Relaxed structures: amorphous Si70B30 oxynitride with 43% N

A learned potential made each cell by melting and quenching, and DFT then relaxed it at 0 K.

A cell of the glass, with its volume free (B12N26O35Si28), relaxed in r2SCAN+rVV10:
101
Lattice="10.9562 0 0 0 10.9562 0 0 0 10.9562" pbc="T T T"
Si 8.147 6.005 0.094
Si 3.602 9.557 0.103
O 9.128 7.361 0.248
Si 8.339 8.865 0.237
N 2.332 8.438 0.429
Si 1.951 0.816 0.468
N 4.519 4.535 0.515
N 9.001 10.427 0.559
B 5.044 3.227 0.729
B 8.681 0.913 0.872
Si 4.132 6.041 1.157
O 7.037 8.584 1.177
O 7.426 5.883 1.538
O 4.387 9.895 1.551
N 5.735 2.769 1.87
Si 1.9 7.724 1.867
N 8.108 1.609 2.017
B 6.859 2.175 1.958
N 2.05 0.304 2.132
Si 6.828 7.28 2.145
N 2.755 6.214 2.204
N 5.133 6.975 2.285
B 1.334 5.631 2.379
N 0.722 4.408 2.487
N 0.565 6.975 2.587
Si 3.318 10.255 2.715
O 10.52 1.221 2.982
O 2.819 8.6 3.075
Si 9.168 2.054 3.334
O 7.8 7.603 3.391
Si 1.01 0.72 3.46
B 10.753 4.455 3.521
Si 4.012 7.346 3.531
N 9.587 3.6 3.93
B 10.937 6.903 3.903
N 3.8 10.803 4.236
O 0.898 10.277 4.298
N 1.967 1.741 4.398
O 8.599 10.012 4.39
O 8.233 1.514 4.522
N -0.001 5.596 4.546
Si 8.663 8.402 4.493
N 10.335 8.058 4.593
B 3.194 1.008 4.781
N 3.753 6.107 4.8
N 4.834 8.316 4.805
B 3.068 5.01 5.102
O 6.251 10.761 5.082
Si 7.798 0.161 5.264
Si 4.867 9.963 5.323
B 2.505 2.632 5.386
Si 0.313 9.244 5.406
O 8.407 5.529 5.501
Si 9.053 4.041 5.552
N 2.235 4.072 5.56
O 7.837 8.079 5.843
N 3.611 1.809 5.906
Si 0.688 5.02 5.972
Si 4.689 7.043 5.97
O 6.015 6.189 6.297
O 1.468 8.588 6.342
O 7.894 3.216 6.363
Si 7.597 6.578 6.387
O 10.367 10.114 6.409
N 10.475 3.984 6.579
N 8.153 0.555 6.923
O 1.345 6.102 6.953
N 4.458 10.308 7.021
O 10.616 1.666 7.246
Si 4.364 1.117 7.28
N 3.749 7.558 7.258
Si 9.774 0.271 7.376
O 5.826 1.814 7.446
Si 7.413 2.067 7.418
Si 2.043 7.488 7.426
B 10.521 2.984 7.626
O 8.128 6.699 7.908
O 6.089 8.321 8.004
Si 4.549 8.875 8.095
O 3.425 1.575 8.515
O 7.865 2.646 8.867
O 10.386 3.329 8.941
Si 7.234 7.632 8.909
O 9.949 10.671 8.87
O 1.828 7.649 9.01
O 3.336 4.116 9.302
O 7.913 8.918 9.618
N 4.042 8.767 9.678
Si 3.432 2.55 9.806
Si 9.065 3.127 9.876
B 2.845 7.654 10.047
O 6.925 6.51 10.058
B 3.769 5.007 10.256
Si 10.061 0.23 10.368
N 3.533 6.393 10.502
O 4.815 2.334 10.629
O 8.738 4.549 10.617
O 3.16 0.087 10.666
O 0.61 0.179 10.846
N 9.327 1.72 10.815
O 2.165 2.323 10.849

A cell of the glass, with its volume free (B12N26O35Si28), relaxed in r2SCAN+rVV10:
101
Lattice="10.6571 0 0 0 10.6571 0 0 0 10.6571" pbc="T T T"
O 10.25 0.643 0.178
B 5.099 7.553 0.217
O 8.077 9.845 0.218
Si 5.748 5.057 0.325
N 3.26 0.873 0.441
Si 10.246 7.226 0.551
Si 6.601 9.698 0.854
N 6.186 8.047 1.105
O 4.482 4.542 1.204
O 6.939 5.51 1.348
O 8.854 7.438 1.338
Si 9.984 1.658 1.431
N 10.411 3.311 1.418
O 0.878 7.152 1.576
B 2.844 1.188 1.708
O 5.838 2.385 1.681
O 8.409 1.683 1.772
Si 7.381 6.996 1.851
O 3.12 2.466 2.164
Si 4.53 3.253 2.152
N 6.582 10.53 2.35
Si 6.989 1.534 2.459
N 2.116 0.254 2.615
Si 10.195 3.999 2.961
Si 0.488 0.517 3.066
Si 1.12 6.477 3.052
O 10.2 9.832 3.132
O 0.879 4.878 3.155
O 8.942 5.002 3.186
N 4.286 9.085 3.353
O 2.685 6.616 3.496
O 7.604 7.057 3.508
Si 5.545 10.229 3.646
O 4.831 3.625 3.716
Si 2.804 9.776 3.695
O 4.796 0.989 3.957
N 10.42 7.112 3.981
N 7.042 2.042 4.121
O 1.62 8.758 4.101
Si 8.922 6.296 4.199
N 9.909 2.874 4.269
Si 0.011 8.735 4.272
B 4.899 8.405 4.516
Si 5.368 2.364 4.637
B 3.443 6.358 4.613
O 1.998 3.027 4.918
N 5.999 9.276 4.994
N 0.639 0.761 5.125
Si 8.41 2.417 5.076
N 4.503 7.19 5.104
O 2.941 10.475 5.192
Si 0.53 2.517 5.348
O 3.154 5.293 5.406
B 9.992 0.154 5.699
N 9.977 9.38 5.693
Si 3.157 3.783 5.845
B 1.992 0.444 5.87
N 8.971 5.938 5.897
O 7.743 3.565 5.968
N 8.917 1.048 6.096
N 4.495 2.667 6.069
B 5.38 6.876 6.275
N 6.122 5.72 6.359
Si 7.635 5.068 6.591
Si 6.489 9.17 6.641
B 9.338 8.506 6.686
O 0.171 2.845 6.875
B 10.148 6.209 6.855
O 8.013 8.586 6.898
N 2.398 0.835 7.23
O 0.464 5.314 7.227
O 5.536 7.957 7.187
N 10.232 7.542 7.395
N 6.565 0.012 7.454
Si 3.61 2.08 7.495
N 2.681 3.571 7.482
Si 8.143 0.747 7.628
Si 1.017 3.879 7.873
O 1.055 9.651 7.891
B 2.22 10.35 8.096
B 6.068 1.196 8.182
O 7.943 4.796 8.164
N 7.263 2.03 8.38
Si 0.62 8.241 8.601
O 9.178 10.575 8.574
N 4.703 1.454 8.65
Si 7.547 3.543 9.131
N 3.168 9.841 9.069
O 2.056 7.628 9.162
N 0.749 3.58 9.461
B 3.048 8.496 9.616
Si 4.219 0.312 9.867
O 6.206 3.934 9.941
O 8.797 3.443 10.129
N 10.354 8.546 10.052
Si 9.466 10.049 10.107
O 5.247 6.372 10.203
O 5.629 10.353 10.39
Si 10.253 4.097 10.515
O 10.165 5.739 10.558
O 3.934 8.229 10.639

A cell of the glass, with its volume free (B12N26O33Si27), relaxed in r2SCAN+rVV10:
98
Lattice="10.4525 0 0 0 10.4525 0 0 0 10.4525" pbc="T T T"
O 1.08 5.24 0.062
B 1.501 9.232 0.143
Si 4.875 1.588 0.196
N 3.192 2.033 0.216
N 9.597 3.41 0.222
N 5.784 6.155 0.219
O 1.362 7.899 0.182
O 8.216 5.857 0.425
Si 9.94 1.801 0.804
B 6.929 5.521 0.888
Si 1.557 6.498 0.857
Si 4.595 7.313 0.886
O 3.193 6.161 1.052
O 1.61 10.119 1.164
N 5.903 2.021 1.506
Si 2.283 1.12 1.593
Si 8.58 3.62 1.628
O 3.748 8.587 1.59
N 8.434 1.842 1.693
N 6.988 4.312 1.702
B 7.138 1.257 1.845
B 5.833 3.434 1.78
N 0.826 2.024 1.961
O 4.554 3.924 1.987
O 0.841 6.629 2.278
O 6.922 0.02 2.407
Si 3.956 5.357 2.392
N 5.068 6.585 2.492
N 9.701 3.956 2.886
N 3.219 0.457 2.975
B 0.408 3.002 2.969
Si 3.504 9.123 3.083
N 2.749 5.255 3.545
Si 1.64 6.598 3.682
O 2.39 8.064 3.818
N 5.059 8.892 3.841
Si 5.586 7.263 3.895
Si 6.282 10.059 3.855
O 7.229 7.093 4.066
N 0.967 3.296 4.297
Si 10.173 4.518 4.447
O 5.505 0.881 4.531
Si 3.873 1.118 4.473
Si 2.49 3.923 4.609
O 0.438 6.014 4.667
N 3.733 2.763 4.825
N 7.613 9.457 4.767
O 8.714 1.733 5.073
O 4.763 6.57 5.119
Si 8.619 0.163 5.503
Si 7.795 7.842 5.456
O 10.164 10.063 5.547
O 3.058 0.24 5.609
O 9.147 4.232 5.673
O 2.678 4.496 6.143
Si 8.703 2.799 6.339
B 10.391 8.921 6.273
Si 3.983 3.498 6.4
O 5.336 4.407 6.381
Si 5.466 6.07 6.481
O 6.885 6.893 6.456
N 9.209 8.033 6.542
N 1.305 8.76 6.789
O 7.872 0.264 6.904
O 7.228 2.83 7.01
Si 2.399 10.218 7.01
B 1.772 7.602 7.417
N 9.75 2.351 7.657
O 3.639 2.548 7.678
N 1.371 0.954 7.754
B 0.767 2.292 7.879
O 3.67 9.764 7.945
N 4.782 6.395 7.962
N 2.253 6.583 8.021
B 8.75 8.067 7.963
B 3.428 5.891 8.325
Si 7.632 10.337 8.43
O 6.236 9.54 8.486
Si 6.883 2.808 8.614
O 8.096 7.087 8.609
N 1.33 3.29 8.748
O 9.655 5.105 8.674
O 8.844 9.259 8.694
B 9.267 1.682 8.849
B 0.868 0.412 8.993
N 6.921 4.513 8.963
Si 4.742 9.424 9.118
N 7.856 1.45 9.163
Si 3.016 3.124 9.165
N 3.758 4.687 9.186
Si 5.389 5.357 9.22
Si 8.234 5.628 9.232
O 5.468 2.388 9.324
O 1.448 9.7 9.336
Si 0.195 4.249 9.625
N 10.249 1.025 9.753
O 4.393 8.056 9.864
O 4.884 0.018 10.358

A cell of the glass, with its volume free (B12N26O35Si28), relaxed in r2SCAN+rVV10:
101
Lattice="10.6176 0 0 0 10.6176 0 0 0 10.6176" pbc="T T T"
B 6.243 2.204 0.285
Si 4.792 4.404 0.274
B 2.649 8.301 0.278
O 9.14 4.942 0.478
O 7.365 9.591 0.522
O 1.002 4.203 0.659
B 9.276 1.316 0.88
N 3.135 1.104 1.312
O 3.264 7.856 1.35
N 9.17 2.588 1.523
N 5.908 1.975 1.724
O 6.297 7.453 1.769
Si 6.458 9.082 1.754
O 5.13 4.478 1.907
N 9.208 0.417 2.04
Si 8.91 4.33 2.05
N 4.974 9.845 1.991
Si 4.636 0.902 2.077
O 0.804 6.375 2.131
Si 1.06 4.769 2.177
B 2.204 0.592 2.337
O 9.979 8.367 2.274
Si 3.603 8.878 2.554
B 9.228 1.719 2.676
N 8.583 6.162 2.706
Si 6.001 3.39 2.852
Si 9.187 9.616 2.882
O 1.142 1.228 2.987
O 10.33 4.29 2.956
O 2.403 4.464 2.995
Si 10.114 6.878 2.952
N 2.262 9.862 2.967
Si 7.185 6.985 3.066
N 7.614 3.796 3.18
N 7.509 9.079 3.244
O 4.012 1.242 3.532
O 4.118 7.794 3.548
O 9.113 2.01 3.999
Si 1.02 10.523 4.024
B 2.973 4.468 4.243
B 8.211 2.999 4.278
N 10.029 9.929 4.331
N 5.465 3.081 4.521
N 6.283 6.627 4.473
O 10.494 6.749 4.562
B 7.032 9.609 4.568
O 3.708 5.488 4.737
O 5.748 10.111 4.705
Si 4.031 2.185 4.81
Si 4.515 6.909 4.795
O 2.856 3.278 4.979
O 1.547 0.279 5.504
O 7.867 3.082 5.602
B 9.372 9.638 5.595
B 10.18 6.071 5.724
N 7.883 9.593 5.711
B 5.077 10.52 5.825
N 4.189 1.004 6.042
Si 6.33 3.396 6.011
Si 7.051 6.228 5.952
N 4.251 7.844 6.084
N 8.784 6.08 6.22
O 0.626 5.504 6.445
O 6.248 4.926 6.526
N 10.186 9.4 6.745
Si 1.005 10.364 6.924
N 7.094 7.44 7.207
Si 7.006 9.158 7.224
O 5.841 2.459 7.294
N 5.402 10.043 7.255
B 8.474 6.921 7.363
Si 3.943 8.739 7.354
N 2.291 9.401 7.642
Si 4.808 1.219 7.659
O 0.332 0.988 7.772
Si 1.424 5.109 7.815
O 2.869 5.875 7.948
O 1.999 3.558 7.985
O 9.334 7.348 8.308
Si 9.532 8.955 8.266
N 7.996 9.732 8.51
O 4.395 7.981 8.733
N 3.779 1.402 9
O 0.417 5.416 9.051
Si 1.67 8.826 9.14
Si 10.573 1.621 9.24
Si 2.659 2.78 9.247
Si 3.559 6.647 9.209
O 10.03 3.15 9.259
O 0.104 9.195 9.31
N 2.168 7.368 9.896
Si 7.821 0.022 9.95
O 6.653 1.183 10.049
N 1.49 1.718 9.96
N 9.334 0.803 10.149
Si 10.401 4.442 10.19
O 4.623 5.847 10.162
Si 2.758 0.65 10.346
O 6.026 3.445 10.352
O 3.43 3.69 10.352
N 2.431 9.649 10.412

A cell of the glass, with its volume free (B12N26O35Si28), relaxed in r2SCAN+rVV10:
101
Lattice="10.6032 0 0 0 10.6032 0 0 0 10.6032" pbc="T T T"
O 0.495 0.309 0.414
Si 3.024 4.154 0.501
O 1.39 4.289 0.526
O 3.57 5.7 0.624
Si 6.787 3.919 0.66
Si 5.933 0.898 1.018
O 7.497 0.48 1.179
O 10.424 5.877 1.223
N 5.741 2.615 1.261
N 2.716 10.222 1.374
B 0.261 1.102 1.533
N 9.587 1.745 1.594
B 0.606 4.767 1.567
O 7.268 4.88 1.847
N 3.315 3.247 1.942
Si 3.96 6.477 2.002
O 4.293 8.071 1.972
O 5.176 0.021 2.172
B 4.714 3.009 2.327
Si 3.932 9.589 2.349
Si 8.423 0.841 2.47
N 1.247 1.298 2.542
O 5.191 5.639 2.544
B 6.582 5.917 2.526
B 2.182 0.204 2.581
N 0.641 4.077 2.838
Si 1.904 2.84 2.931
O 2.627 6.336 2.923
N 7.133 7.029 3.086
O 9.258 10.238 3.141
O 7.386 1.477 3.525
N 5.076 3.016 3.711
N 2.856 10.15 3.677
O 9.115 5.497 4.23
Si 10.475 4.669 4.305
Si 8.112 6.815 4.346
O 2.517 2.504 4.402
Si 6.39 2.264 4.528
Si 2.338 6.499 4.493
O 9.182 8.019 4.629
Si 9.351 9.601 4.634
O 1.074 5.592 4.912
O 2.09 8.007 4.913
Si 3.993 2.712 5.048
Si 1.982 9.606 5.056
O 7.426 3.197 5.343
O 10.122 3.425 5.322
O 3.599 6.004 5.37
N 0.276 9.89 5.403
O 8.069 10.289 5.432
N 5.226 1.659 5.717
O 7.263 6.682 5.801
Si 8.778 3.119 6.21
O 3.529 3.619 6.318
O 2.768 10.144 6.405
Si 3.407 5.162 6.745
Si 8.038 0.132 7
O 10.253 6.318 6.995
B 6.885 7.089 7.027
N 8.926 1.646 7.053
Si 0.109 9.579 7.128
O 8.563 4.318 7.317
B 0.91 6.739 7.297
Si 5.318 1.547 7.436
O 5.66 7.658 7.402
N 1.978 5.69 7.623
N 1.084 8.195 7.572
N 9.071 9.466 7.683
Si 2.458 0.29 7.817
N 6.495 0.279 7.813
N 0.733 0.5 7.84
N 4.772 5.434 7.757
Si 9.005 5.759 7.815
B 4.714 6.886 8.025
N 3.687 1.45 8.094
O 5.847 2.929 8.149
N 7.857 6.948 8.132
Si 10.027 1.469 8.377
N 3.549 7.264 8.775
Si 5.133 4.209 8.869
B 2.432 6.279 8.88
Si 2.185 8.288 8.931
Si 8.411 8.4 8.901
N 2.538 9.867 9.246
B 6.449 10.335 9.169
B 3.304 2.25 9.258
N 10.253 2.825 9.409
O 9.631 5.312 9.386
O 8.982 0.728 9.508
O 7.152 9.208 9.537
N 3.691 3.579 9.613
B 9.334 3.88 9.692
N 1.452 6.905 9.804
O 9.517 7.832 10.005
O 5.629 0.379 10.098
O 2.406 1.704 10.145
O 6.041 4.78 10.082
Si 10.475 6.551 10.339
N 8.205 3.389 10.448
Si 2.068 0.177 10.571
Si 9.127 1.951 10.572

A cell of the glass, with its volume free (B12N26O35Si28), relaxed in r2SCAN+rVV10:
101
Lattice="10.6613 0 0 0 10.6613 0 0 0 10.6613" pbc="T T T"
O 3.596 5.045 0.027
N 8.486 1.252 0.209
B 9.479 2.306 0.243
O 7.673 6.682 0.327
Si 0.906 1.057 0.461
B 3.812 3.867 0.549
Si 3.2 1.457 0.599
N 5.281 7.557 0.613
Si 9.204 6.944 0.679
Si 5.898 0.624 0.853
O 0.097 10.515 1.14
O 9.647 5.455 1.242
N 1.227 6.973 1.207
O 6.373 9.762 1.22
O 4.343 0.605 1.271
Si 6.417 6.418 1.336
N 1.88 2.055 1.522
N 9.252 3.029 1.469
O 6.163 4.78 1.478
B 5.458 8.737 1.48
Si 8.178 1.69 1.848
N 6.479 1.979 1.818
N 3.949 3.437 1.942
N 9.725 8.162 1.886
B 9.601 4.324 1.99
B 0.385 7.607 2.184
Si 5.626 3.451 2.294
O 1.894 4.928 2.426
B 1.621 6.239 2.402
Si 9.934 9.837 2.37
O 4.627 8.889 2.534
Si 2.3 3.356 2.63
N 6.848 7.011 2.827
N 8.804 0.4 2.871
O 9.869 4.398 3.324
N 1.122 7.231 3.416
B 7.761 7.355 3.668
O 0.26 9.714 3.689
O 5.735 3.543 3.91
Si 4.3 8.679 4.068
N 1.565 3.069 4.155
O 2.829 9.302 4.226
Si 1.341 8.645 4.336
O 7.965 2.326 4.364
Si 8.924 0.98 4.511
Si 10.537 3.522 4.5
O 4.346 7.133 4.67
N 8.581 7.727 4.664
B 1.235 1.813 4.864
N 10.411 1.779 4.86
Si 6.438 2.507 4.919
O 5.768 1.016 4.984
N 5.624 8.969 5.18
B 5.415 7.51 5.473
O 8.087 10.613 5.511
O 2.152 1.099 5.577
Si 6.442 10.371 5.728
O 10.011 4.388 5.755
B 8.502 7.807 5.944
O 1.069 8.568 5.923
O 6.06 6.621 6.267
O 6.462 3.131 6.383
B 1.045 9.285 7.082
Si 2.526 1.01 7.175
Si 9.639 4.881 7.246
N 8.278 7.728 7.29
O 6.203 10.425 7.333
O 10.373 6.313 7.444
Si 7.038 6.553 7.564
N 2.142 10.073 7.635
O 10.182 0.924 7.725
N 7.9 5.017 7.675
Si 7.057 3.493 7.841
N 10.462 9.164 7.833
N 4.082 1.361 7.922
O 1.64 2.174 7.879
N 3.352 4.241 8.009
B 9.711 10.357 8.12
O 10.188 3.703 8.18
Si 9.766 7.64 8.206
O 7.954 2.234 8.366
Si 5.164 0.11 8.531
Si 0.149 2.251 8.45
Si 4.241 3.002 8.54
O 5.787 3.503 8.832
O 6.276 7.2 8.814
O 8.505 10.292 8.767
O 3.811 6.854 8.921
Si 3.09 5.416 9.096
N 4.35 9.4 9.208
Si 2.631 9.725 9.269
Si 7.765 0.955 9.387
O 1.538 5.815 9.39
Si 4.953 7.773 9.585
N 6.128 0.749 9.798
O 1.813 8.452 9.774
N 10.005 7.315 9.872
N 0.027 2.138 10.139
Si 1.04 7.104 10.2
N 2.27 0.422 10.281
O 3.873 2.715 10.31
